Relaxed structures from a DFT study of the reaction SiMe3(NMe2) → SiMe3* + NMe2* (dissociative adsorption) on bare rutile SnO2(110)

They can include metastable forms and reference structures, such as a clean host or a free molecule. Learned potentials proposed many of the starting structures, and made any amorphous part.

A slab (C5H15NO96SiSn48), relaxed in r2SCAN+rVV10 with the first 72 atoms held:
166
Lattice="11.7086 0 0 4.0184 10.9974 0 0 0 30" pbc="T T F"
O 7.163 0.916 6
O 9.784 2.749 6
O 12.405 4.582 6
O 3.318 6.415 6
O 5.939 8.248 6
O 8.56 10.081 6
Sn 5.852 0 7.164
Sn 8.473 1.833 7.164
Sn 11.095 3.666 7.164
Sn 13.716 5.498 7.164
Sn 4.628 7.331 7.164
Sn 7.25 9.164 7.164
O 9.682 0.104 7.285
O 4.644 1.728 7.286
O 12.303 1.937 7.285
O 7.265 3.561 7.286
O 3.216 3.77 7.285
O 9.886 5.394 7.286
O 5.837 5.603 7.285
O 12.507 7.226 7.286
O 8.458 7.436 7.285
O 3.42 9.059 7.286
O 11.079 9.269 7.285
O 6.041 10.892 7.286
Sn 11.706 0 7.57
Sn 2.619 1.833 7.57
Sn 5.24 3.666 7.57
Sn 7.861 5.498 7.57
Sn 10.482 7.331 7.57
Sn 13.104 9.164 7.57
O 7.163 0.916 8.616
O 9.784 2.749 8.616
O 12.405 4.582 8.616
O 3.318 6.415 8.616
O 5.939 8.248 8.616
O 8.56 10.08 8.616
O 11.706 0 9.556
O 2.619 1.833 9.556
O 5.24 3.666 9.556
O 7.861 5.499 9.556
O 10.482 7.332 9.556
O 13.103 9.165 9.556
Sn 7.163 0.916 10.634
Sn 9.784 2.749 10.634
Sn 12.405 4.582 10.634
Sn 3.317 6.415 10.634
Sn 5.939 8.248 10.634
Sn 8.56 10.081 10.634
O 9.226 0.756 10.745
O 5.099 1.077 10.744
O 11.847 2.589 10.745
O 7.72 2.91 10.744
O 2.76 4.421 10.745
O 10.341 4.743 10.744
O 5.381 6.254 10.745
O 12.962 6.576 10.744
O 8.002 8.087 10.745
O 3.875 8.409 10.744
O 10.623 9.92 10.745
O 6.496 10.242 10.744
Sn 1.308 0.916 10.898
Sn 3.929 2.749 10.898
Sn 6.551 4.582 10.898
Sn 9.172 6.415 10.898
Sn 11.793 8.248 10.898
Sn 14.414 10.081 10.898
O 11.706 0 12.166
O 2.619 1.833 12.166
O 5.24 3.666 12.166
O 7.861 5.498 12.166
O 10.482 7.331 12.166
O 13.104 9.164 12.166
O 7.167 0.899 12.713
O 9.812 2.774 12.727
O 3.284 6.397 12.727
O 5.953 8.238 12.714
O 8.569 10.068 12.722
O 12.402 4.587 12.757
Sn 8.483 1.838 13.953
Sn 4.619 7.324 13.954
Sn 7.25 9.163 13.989
Sn 9.871 10.996 13.988
O 9.648 0.163 14.131
O 4.687 1.667 14.127
O 7.301 3.501 14.113
Sn 11.119 3.678 14.068
Sn 13.696 5.479 14.068
O 5.793 5.655 14.131
O 3.463 9.005 14.114
O 6.083 10.831 14.127
Sn 2.623 1.827 14.249
O 12.271 1.985 14.167
Sn 5.242 3.66 14.244
O 3.182 3.816 14.167
O 9.922 5.351 14.181
Sn 7.854 5.49 14.224
O 12.535 7.178 14.182
Sn 10.485 7.328 14.249
O 8.426 7.491 14.173
Sn 13.114 9.168 14.224
O 11.038 9.317 14.174
Sn 4.021 10.994 14.244
O 7.165 0.923 15.316
O 9.746 2.744 15.313
O 3.336 6.449 15.314
O 5.933 8.247 15.317
O 8.555 10.087 15.337
O 12.401 4.588 15.452
O 7.811 5.482 16.237
O 13.137 9.204 16.237
O 2.666 1.765 16.266
O 5.282 3.622 16.263
O 10.474 7.343 16.323
O 4.043 10.942 16.263
Sn 7.163 0.913 17.294
Sn 9.768 2.748 17.289
Sn 3.325 6.429 17.29
Sn 5.941 8.248 17.296
Sn 8.556 10.086 17.321
O 11.756 2.577 17.467
O 2.801 4.503 17.467
O 10.318 4.692 17.523
O 13.019 6.58 17.526
O 9.176 0.8 17.592
O 5.151 1.009 17.648
O 7.749 2.848 17.622
Sn 12.421 4.559 17.582
O 5.357 6.317 17.594
Sn 9.128 6.36 17.599
O 7.986 8.124 17.57
Sn 11.859 8.269 17.599
O 3.922 8.36 17.624
O 10.595 9.947 17.561
O 6.542 10.17 17.648
Sn 1.298 0.925 17.693
Sn 3.925 2.762 17.693
Sn 6.527 4.567 17.716
Sn 14.436 10.098 17.715
O 0.009 0.005 18.896
O 2.58 1.888 18.866
O 5.23 3.657 18.896
O 7.851 5.524 18.857
O 10.452 7.373 18.926
O 13.078 9.188 18.857
N 12.379 4.619 19.66
H 10.611 3.52 19.945
H 2.339 5.862 19.959
H 8.18 9.204 19.992
H 9.682 10.189 20.024
H 12.09 2.592 20.309
C 11.63 3.587 20.349
H 2.666 4.142 20.295
C 1.907 4.931 20.35
Si 10.161 7.796 20.549
C 9.136 9.37 20.504
H 8.22 6.3 21.005
H 12.361 8.885 20.96
H 9.75 5.494 21.311
H 11.533 3.864 21.406
H 13.397 5.104 21.411
C 9.224 6.446 21.401
H 12.37 7.184 21.42
C 11.768 8.094 21.418
H 8.88 9.72 21.508
H 9.158 6.692 22.465
H 11.559 8.359 22.458

A slab (C5H15NO96SiSn48, net moment 2 μB), relaxed in r2SCAN+rVV10 with the first 72 atoms held:
166
Lattice="11.7086 0 0 4.0184 10.9974 0 0 0 30" pbc="T T F"
O 7.163 0.916 6
O 9.784 2.749 6
O 12.405 4.582 6
O 3.318 6.415 6
O 5.939 8.248 6
O 8.56 10.081 6
Sn 5.852 0 7.164
Sn 8.473 1.833 7.164
Sn 11.095 3.666 7.164
Sn 13.716 5.498 7.164
Sn 4.628 7.331 7.164
Sn 7.25 9.164 7.164
O 9.682 0.104 7.285
O 4.644 1.728 7.286
O 12.303 1.937 7.285
O 7.265 3.561 7.286
O 3.216 3.77 7.285
O 9.886 5.394 7.286
O 5.837 5.603 7.285
O 12.507 7.226 7.286
O 8.458 7.436 7.285
O 3.42 9.059 7.286
O 11.079 9.269 7.285
O 6.041 10.892 7.286
Sn 11.706 0 7.57
Sn 2.619 1.833 7.57
Sn 5.24 3.666 7.57
Sn 7.861 5.498 7.57
Sn 10.482 7.331 7.57
Sn 13.104 9.164 7.57
O 7.163 0.916 8.616
O 9.784 2.749 8.616
O 12.405 4.582 8.616
O 3.318 6.415 8.616
O 5.939 8.248 8.616
O 8.56 10.08 8.616
O 11.706 0 9.556
O 2.619 1.833 9.556
O 5.24 3.666 9.556
O 7.861 5.499 9.556
O 10.482 7.332 9.556
O 13.103 9.165 9.556
Sn 7.163 0.916 10.634
Sn 9.784 2.749 10.634
Sn 12.405 4.582 10.634
Sn 3.317 6.415 10.634
Sn 5.939 8.248 10.634
Sn 8.56 10.081 10.634
O 9.226 0.756 10.745
O 5.099 1.077 10.744
O 11.847 2.589 10.745
O 7.72 2.91 10.744
O 2.76 4.421 10.745
O 10.341 4.743 10.744
O 5.381 6.254 10.745
O 12.962 6.576 10.744
O 8.002 8.087 10.745
O 3.875 8.409 10.744
O 10.623 9.92 10.745
O 6.496 10.242 10.744
Sn 1.308 0.916 10.898
Sn 3.929 2.749 10.898
Sn 6.551 4.582 10.898
Sn 9.172 6.415 10.898
Sn 11.793 8.248 10.898
Sn 14.414 10.081 10.898
O 11.706 0 12.166
O 2.619 1.833 12.166
O 5.24 3.666 12.166
O 7.861 5.498 12.166
O 10.482 7.331 12.166
O 13.104 9.164 12.166
O 7.17 0.895 12.722
O 9.803 2.761 12.729
O 12.405 4.582 12.747
O 3.3 6.401 12.73
O 5.956 8.233 12.722
O 8.572 10.063 12.728
Sn 8.479 1.831 13.967
Sn 11.112 3.67 14.032
Sn 13.706 5.484 14.032
Sn 4.628 7.326 13.968
Sn 7.253 9.16 13.992
Sn 9.873 10.992 13.992
O 4.688 1.665 14.139
O 7.302 3.498 14.126
O 3.466 9.003 14.127
O 6.084 10.83 14.139
O 9.649 0.16 14.162
Sn 2.626 1.822 14.243
O 12.271 1.986 14.184
Sn 5.244 3.656 14.244
O 3.181 3.817 14.184
O 9.927 5.346 14.186
Sn 7.858 5.486 14.228
O 5.795 5.653 14.161
O 12.538 7.171 14.186
O 8.429 7.486 14.2
Sn 13.117 9.163 14.229
O 11.042 9.313 14.2
Sn 4.023 10.99 14.245
Sn 10.487 7.324 14.25
O 7.162 0.921 15.334
O 9.751 2.763 15.323
O 3.316 6.451 15.323
O 5.935 8.25 15.336
O 8.556 10.085 15.344
O 12.395 4.597 15.415
O 2.667 1.763 16.271
O 5.283 3.613 16.275
O 7.843 5.451 16.255
O 10.494 7.313 16.348
O 13.156 9.163 16.255
O 4.051 10.94 16.276
Sn 7.166 0.908 17.314
Sn 9.768 2.749 17.293
Sn 3.324 6.43 17.293
Sn 5.945 8.243 17.317
Sn 8.56 10.081 17.324
O 11.776 2.594 17.489
O 2.78 4.49 17.485
Sn 12.433 4.543 17.464
O 9.191 0.8 17.593
O 5.352 6.303 17.595
Sn 9.128 6.358 17.62
O 7.996 8.118 17.604
Sn 11.861 8.269 17.618
O 10.598 9.936 17.592
Sn 1.311 0.912 17.689
O 5.149 1.004 17.681
Sn 3.932 2.744 17.687
O 7.753 2.847 17.664
Sn 6.525 4.561 17.731
O 10.363 4.691 17.651
O 13.005 6.539 17.652
O 3.921 8.356 17.666
Sn 14.442 10.098 17.732
O 6.547 10.171 17.681
O 11.706 0.048 18.915
O 2.545 1.939 18.878
O 5.193 3.682 18.913
O 7.852 5.516 18.879
O 13.083 9.184 18.881
O 10.476 7.338 18.981
N 12.587 4.331 19.706
H 10.685 3.573 20.056
H 2.261 5.835 20.071
H 8.216 9.222 20.098
H 9.725 10.181 20.122
H 12.019 2.418 20.247
H 2.879 4.178 20.209
C 11.708 3.459 20.425
C 2.016 4.828 20.419
Si 10.183 7.775 20.591
C 9.182 9.357 20.595
H 8.274 6.223 20.987
H 12.436 8.762 20.961
H 11.739 3.654 21.498
H 1.842 4.842 21.496
H 9.8 5.492 21.458
C 9.238 6.429 21.451
H 12.355 7.098 21.547
C 11.799 8.035 21.467
H 8.958 9.675 21.617
H 9.083 6.725 22.493
H 11.597 8.381 22.486

A slab (C5H15NO96SiSn48), relaxed in r2SCAN+rVV10 with the first 72 atoms held:
166
Lattice="11.7086 0 0 4.0184 10.9974 0 0 0 30" pbc="T T F"
O 7.163 0.916 6
O 9.784 2.749 6
O 12.405 4.582 6
O 3.318 6.415 6
O 5.939 8.248 6
O 8.56 10.081 6
Sn 5.852 0 7.164
Sn 8.473 1.833 7.164
Sn 11.095 3.666 7.164
Sn 13.716 5.498 7.164
Sn 4.628 7.331 7.164
Sn 7.25 9.164 7.164
O 9.682 0.104 7.285
O 4.644 1.728 7.286
O 12.303 1.937 7.285
O 7.265 3.561 7.286
O 3.216 3.77 7.285
O 9.886 5.394 7.286
O 5.837 5.603 7.285
O 12.507 7.226 7.286
O 8.458 7.436 7.285
O 3.42 9.059 7.286
O 11.079 9.269 7.285
O 6.041 10.892 7.286
Sn 11.706 0 7.57
Sn 2.619 1.833 7.57
Sn 5.24 3.666 7.57
Sn 7.861 5.498 7.57
Sn 10.482 7.331 7.57
Sn 13.104 9.164 7.57
O 7.163 0.916 8.616
O 9.784 2.749 8.616
O 12.405 4.582 8.616
O 3.318 6.415 8.616
O 5.939 8.248 8.616
O 8.56 10.08 8.616
O 11.706 0 9.556
O 2.619 1.833 9.556
O 5.24 3.666 9.556
O 7.861 5.499 9.556
O 10.482 7.332 9.556
O 13.103 9.165 9.556
Sn 7.163 0.916 10.634
Sn 9.784 2.749 10.634
Sn 12.405 4.582 10.634
Sn 3.317 6.415 10.634
Sn 5.939 8.248 10.634
Sn 8.56 10.081 10.634
O 9.226 0.756 10.745
O 5.099 1.077 10.744
O 11.847 2.589 10.745
O 7.72 2.91 10.744
O 2.76 4.421 10.745
O 10.341 4.743 10.744
O 5.381 6.254 10.745
O 12.962 6.576 10.744
O 8.002 8.087 10.745
O 3.875 8.409 10.744
O 10.623 9.92 10.745
O 6.496 10.242 10.744
Sn 1.308 0.916 10.898
Sn 3.929 2.749 10.898
Sn 6.551 4.582 10.898
Sn 9.172 6.415 10.898
Sn 11.793 8.248 10.898
Sn 14.414 10.081 10.898
O 11.706 0 12.166
O 2.619 1.833 12.166
O 5.24 3.666 12.166
O 7.861 5.498 12.166
O 10.482 7.331 12.166
O 13.104 9.164 12.166
O 7.168 0.899 12.714
O 9.812 2.774 12.728
O 3.284 6.397 12.727
O 5.953 8.237 12.713
O 8.569 10.068 12.723
O 12.401 4.586 12.757
Sn 8.484 1.838 13.955
Sn 4.619 7.324 13.953
Sn 7.251 9.162 13.988
Sn 9.872 10.996 13.988
O 9.648 0.163 14.131
O 4.688 1.667 14.127
O 7.301 3.501 14.114
Sn 11.119 3.677 14.069
Sn 13.695 5.479 14.067
O 5.794 5.655 14.132
O 3.463 9.005 14.113
O 6.084 10.83 14.127
Sn 2.624 1.826 14.249
O 12.271 1.984 14.167
Sn 5.242 3.66 14.245
O 3.182 3.816 14.168
O 9.922 5.351 14.183
Sn 7.854 5.489 14.224
O 12.536 7.178 14.181
Sn 10.486 7.328 14.249
O 8.427 7.491 14.175
Sn 13.114 9.169 14.224
O 11.038 9.318 14.173
Sn 4.021 10.993 14.244
O 7.166 0.921 15.319
O 9.746 2.743 15.315
O 3.336 6.448 15.313
O 5.932 8.247 15.315
O 8.557 10.087 15.337
O 12.402 4.587 15.451
O 7.812 5.478 16.238
O 13.135 9.207 16.236
O 2.667 1.766 16.266
O 5.283 3.621 16.264
O 10.477 7.345 16.323
O 4.044 10.941 16.262
Sn 7.162 0.914 17.297
Sn 9.77 2.745 17.291
Sn 3.324 6.429 17.288
Sn 5.943 8.245 17.292
Sn 8.557 10.084 17.321
O 11.76 2.577 17.461
O 2.803 4.503 17.473
O 10.317 4.69 17.522
O 13.018 6.578 17.523
O 7.989 8.121 17.55
O 9.176 0.798 17.595
O 5.15 1.008 17.648
O 7.751 2.849 17.628
Sn 12.42 4.558 17.58
O 5.357 6.315 17.592
Sn 9.131 6.36 17.596
Sn 11.861 8.27 17.601
O 3.924 8.359 17.62
O 10.595 9.948 17.582
O 6.543 10.167 17.648
Sn 1.3 0.924 17.692
Sn 3.926 2.762 17.695
Sn 6.529 4.568 17.718
Sn 14.439 10.096 17.715
O 0.009 0.008 18.895
O 2.583 1.885 18.866
O 5.233 3.656 18.898
O 7.849 5.535 18.859
O 10.454 7.376 18.927
O 13.092 9.175 18.857
N 12.363 4.615 19.658
H 10.651 3.428 19.947
H 2.258 5.939 19.949
H 9.302 10.06 19.961
H 7.947 8.887 20.072
H 12.178 2.567 20.277
C 11.672 3.537 20.339
H 2.658 4.245 20.338
C 1.862 5.001 20.358
Si 10.141 7.787 20.548
C 8.899 9.196 20.508
H 8.587 5.883 20.918
H 12.102 9.271 20.981
H 12.477 7.589 21.308
H 11.576 3.789 21.402
H 13.326 5.194 21.41
C 9.438 6.324 21.439
C 11.695 8.346 21.386
H 8.681 9.568 21.513
H 10.205 5.558 21.557
H 9.12 6.635 22.438
H 11.471 8.487 22.448

A slab (C5H15NO96SiSn48), relaxed in r2SCAN+rVV10 with the first 72 atoms held:
166
Lattice="11.7086 0 0 4.0184 10.9974 0 0 0 30" pbc="T T F"
O 7.163 0.916 6
O 9.784 2.749 6
O 12.405 4.582 6
O 3.318 6.415 6
O 5.939 8.248 6
O 8.56 10.081 6
Sn 5.852 0 7.164
Sn 8.473 1.833 7.164
Sn 11.095 3.666 7.164
Sn 13.716 5.498 7.164
Sn 4.628 7.331 7.164
Sn 7.25 9.164 7.164
O 9.682 0.104 7.285
O 4.644 1.728 7.286
O 12.303 1.937 7.285
O 7.265 3.561 7.286
O 3.216 3.77 7.285
O 9.886 5.394 7.286
O 5.837 5.603 7.285
O 12.507 7.226 7.286
O 8.458 7.436 7.285
O 3.42 9.059 7.286
O 11.079 9.269 7.285
O 6.041 10.892 7.286
Sn 11.706 0 7.57
Sn 2.619 1.833 7.57
Sn 5.24 3.666 7.57
Sn 7.861 5.498 7.57
Sn 10.482 7.331 7.57
Sn 13.104 9.164 7.57
O 7.163 0.916 8.616
O 9.784 2.749 8.616
O 12.405 4.582 8.616
O 3.318 6.415 8.616
O 5.939 8.248 8.616
O 8.56 10.08 8.616
O 11.706 0 9.556
O 2.619 1.833 9.556
O 5.24 3.666 9.556
O 7.861 5.499 9.556
O 10.482 7.332 9.556
O 13.103 9.165 9.556
Sn 7.163 0.916 10.634
Sn 9.784 2.749 10.634
Sn 12.405 4.582 10.634
Sn 3.317 6.415 10.634
Sn 5.939 8.248 10.634
Sn 8.56 10.081 10.634
O 9.226 0.756 10.745
O 5.099 1.077 10.744
O 11.847 2.589 10.745
O 7.72 2.91 10.744
O 2.76 4.421 10.745
O 10.341 4.743 10.744
O 5.381 6.254 10.745
O 12.962 6.576 10.744
O 8.002 8.087 10.745
O 3.875 8.409 10.744
O 10.623 9.92 10.745
O 6.496 10.242 10.744
Sn 1.308 0.916 10.898
Sn 3.929 2.749 10.898
Sn 6.551 4.582 10.898
Sn 9.172 6.415 10.898
Sn 11.793 8.248 10.898
Sn 14.414 10.081 10.898
O 11.706 0 12.166
O 2.619 1.833 12.166
O 5.24 3.666 12.166
O 7.861 5.498 12.166
O 10.482 7.331 12.166
O 13.104 9.164 12.166
O 7.17 0.895 12.722
O 9.803 2.761 12.73
O 12.405 4.582 12.747
O 3.3 6.401 12.729
O 5.956 8.233 12.721
O 8.572 10.064 12.728
Sn 8.479 1.831 13.968
Sn 11.111 3.669 14.033
Sn 13.706 5.484 14.033
Sn 4.627 7.326 13.967
Sn 7.253 9.16 13.992
Sn 9.873 10.993 13.992
O 4.688 1.666 14.139
O 7.302 3.498 14.127
O 3.465 9.003 14.126
O 6.084 10.83 14.139
O 9.649 0.161 14.161
Sn 2.626 1.823 14.243
O 12.271 1.986 14.183
Sn 5.244 3.657 14.246
O 3.18 3.818 14.184
O 9.927 5.346 14.187
Sn 7.858 5.486 14.229
O 5.796 5.653 14.161
O 12.538 7.172 14.185
Sn 10.487 7.325 14.25
O 8.429 7.486 14.2
Sn 13.116 9.164 14.228
O 11.041 9.314 14.199
Sn 4.024 10.99 14.244
O 7.162 0.92 15.337
O 9.75 2.763 15.323
O 3.316 6.45 15.323
O 5.934 8.251 15.333
O 8.557 10.086 15.344
O 12.395 4.596 15.415
O 2.668 1.765 16.271
O 5.282 3.615 16.277
O 7.844 5.449 16.255
O 10.496 7.316 16.347
O 13.153 9.167 16.254
O 4.051 10.939 16.275
Sn 7.165 0.909 17.318
Sn 9.768 2.749 17.293
Sn 3.322 6.431 17.293
Sn 5.945 8.242 17.313
Sn 8.559 10.081 17.324
O 11.776 2.593 17.483
O 2.779 4.491 17.492
Sn 12.431 4.542 17.465
O 9.19 0.8 17.596
O 10.36 4.691 17.649
O 5.351 6.303 17.593
Sn 9.129 6.36 17.616
O 13.002 6.538 17.647
O 7.996 8.117 17.586
Sn 11.861 8.271 17.62
O 10.596 9.938 17.61
Sn 1.312 0.912 17.686
O 5.147 1.006 17.681
Sn 3.932 2.747 17.691
O 7.754 2.85 17.668
Sn 6.525 4.563 17.733
O 3.922 8.356 17.662
Sn 14.443 10.098 17.731
O 6.547 10.17 17.68
O 11.707 0.051 18.913
O 2.544 1.939 18.878
O 5.196 3.683 18.916
O 7.85 5.528 18.881
O 13.093 9.175 18.879
O 10.477 7.342 18.979
N 12.567 4.332 19.705
H 10.684 3.544 20.08
H 2.213 5.867 20.052
H 7.995 8.917 20.137
H 9.363 10.068 20.087
H 12.028 2.39 20.186
H 2.849 4.223 20.261
C 11.719 3.421 20.414
C 1.973 4.869 20.427
Si 10.16 7.761 20.59
C 8.949 9.189 20.596
H 8.578 5.879 20.944
H 12.192 9.149 20.993
H 12.474 7.471 21.415
C 11.729 8.27 21.44
H 11.778 3.574 21.493
H 13.479 4.915 21.499
C 9.435 6.298 21.473
H 10.181 5.51 21.596
H 8.73 9.508 21.619
H 9.12 6.605 22.474
H 11.5 8.475 22.49

A slab (C5H15NO96SiSn48), relaxed in r2SCAN+rVV10 with the first 72 atoms held:
166
Lattice="11.7086 0 0 4.0184 10.9974 0 0 0 30" pbc="T T F"
O 7.163 0.916 6
O 9.784 2.749 6
O 12.405 4.582 6
O 3.318 6.415 6
O 5.939 8.248 6
O 8.56 10.081 6
Sn 5.852 0 7.164
Sn 8.473 1.833 7.164
Sn 11.095 3.666 7.164
Sn 13.716 5.498 7.164
Sn 4.628 7.331 7.164
Sn 7.25 9.164 7.164
O 9.682 0.104 7.285
O 4.644 1.728 7.286
O 12.303 1.937 7.285
O 7.265 3.561 7.286
O 3.216 3.77 7.285
O 9.886 5.394 7.286
O 5.837 5.603 7.285
O 12.507 7.226 7.286
O 8.458 7.436 7.285
O 3.42 9.059 7.286
O 11.079 9.269 7.285
O 6.041 10.892 7.286
Sn 11.706 0 7.57
Sn 2.619 1.833 7.57
Sn 5.24 3.666 7.57
Sn 7.861 5.498 7.57
Sn 10.482 7.331 7.57
Sn 13.104 9.164 7.57
O 7.163 0.916 8.616
O 9.784 2.749 8.616
O 12.405 4.582 8.616
O 3.318 6.415 8.616
O 5.939 8.248 8.616
O 8.56 10.08 8.616
O 11.706 0 9.556
O 2.619 1.833 9.556
O 5.24 3.666 9.556
O 7.861 5.499 9.556
O 10.482 7.332 9.556
O 13.103 9.165 9.556
Sn 7.163 0.916 10.634
Sn 9.784 2.749 10.634
Sn 12.405 4.582 10.634
Sn 3.317 6.415 10.634
Sn 5.939 8.248 10.634
Sn 8.56 10.081 10.634
O 9.226 0.756 10.745
O 5.099 1.077 10.744
O 11.847 2.589 10.745
O 7.72 2.91 10.744
O 2.76 4.421 10.745
O 10.341 4.743 10.744
O 5.381 6.254 10.745
O 12.962 6.576 10.744
O 8.002 8.087 10.745
O 3.875 8.409 10.744
O 10.623 9.92 10.745
O 6.496 10.242 10.744
Sn 1.308 0.916 10.898
Sn 3.929 2.749 10.898
Sn 6.551 4.582 10.898
Sn 9.172 6.415 10.898
Sn 11.793 8.248 10.898
Sn 14.414 10.081 10.898
O 11.706 0 12.166
O 2.619 1.833 12.166
O 5.24 3.666 12.166
O 7.861 5.498 12.166
O 10.482 7.331 12.166
O 13.104 9.164 12.166
O 7.168 0.899 12.713
O 9.813 2.773 12.727
O 3.285 6.396 12.727
O 5.953 8.237 12.713
O 8.569 10.067 12.722
O 12.402 4.586 12.757
Sn 8.484 1.838 13.954
Sn 4.62 7.323 13.954
Sn 7.251 9.162 13.989
Sn 9.872 10.995 13.988
O 9.648 0.162 14.132
O 4.688 1.667 14.126
O 7.301 3.501 14.112
Sn 11.12 3.678 14.068
Sn 13.695 5.479 14.068
O 5.794 5.655 14.132
O 3.463 9.005 14.112
O 6.084 10.83 14.126
Sn 2.624 1.826 14.249
O 12.271 1.984 14.168
Sn 5.242 3.659 14.244
O 3.182 3.816 14.168
O 9.922 5.35 14.18
Sn 7.854 5.489 14.224
O 12.535 7.178 14.18
Sn 10.486 7.327 14.249
O 8.427 7.491 14.174
Sn 13.115 9.168 14.224
O 11.038 9.317 14.174
Sn 4.021 10.993 14.244
O 7.166 0.922 15.317
O 9.746 2.744 15.314
O 3.335 6.449 15.313
O 5.932 8.248 15.316
O 8.556 10.087 15.337
O 12.4 4.589 15.452
O 7.815 5.477 16.236
O 13.137 9.203 16.237
O 2.667 1.764 16.266
O 5.284 3.619 16.264
O 10.477 7.341 16.322
O 4.044 10.941 16.263
Sn 7.163 0.913 17.295
Sn 9.77 2.745 17.29
Sn 3.325 6.428 17.289
Sn 5.942 8.245 17.295
Sn 8.557 10.086 17.32
O 11.759 2.576 17.467
O 2.803 4.502 17.466
O 10.318 4.689 17.527
O 13.019 6.579 17.524
O 9.177 0.798 17.592
O 5.152 1.008 17.647
O 7.752 2.848 17.626
Sn 12.421 4.558 17.583
O 5.357 6.315 17.59
Sn 9.129 6.359 17.597
O 7.988 8.123 17.559
Sn 11.859 8.269 17.599
O 3.923 8.358 17.623
O 10.596 9.947 17.567
O 6.543 10.168 17.647
Sn 1.3 0.924 17.694
Sn 3.926 2.761 17.694
Sn 6.528 4.566 17.716
Sn 14.437 10.096 17.715
O 0.008 0.006 18.896
O 2.585 1.882 18.867
O 5.231 3.657 18.897
O 7.847 5.532 18.856
O 10.45 7.374 18.925
O 13.082 9.184 18.857
N 12.38 4.621 19.661
H 2.305 5.911 19.948
H 10.654 3.457 19.954
H 8.097 9.109 20.012
H 9.56 10.152 20.001
H 12.166 2.585 20.311
H 2.681 4.203 20.294
C 1.901 4.971 20.346
C 11.671 3.563 20.354
Si 10.147 7.788 20.547
C 9.054 9.318 20.502
H 8.272 6.217 21.02
H 12.286 8.995 20.972
H 9.84 5.461 21.27
H 11.568 3.836 21.411
H 13.389 5.145 21.406
C 9.28 6.389 21.397
H 12.399 7.288 21.386
C 11.742 8.159 21.411
H 8.808 9.676 21.505
H 9.232 6.608 22.467
H 11.524 8.383 22.459
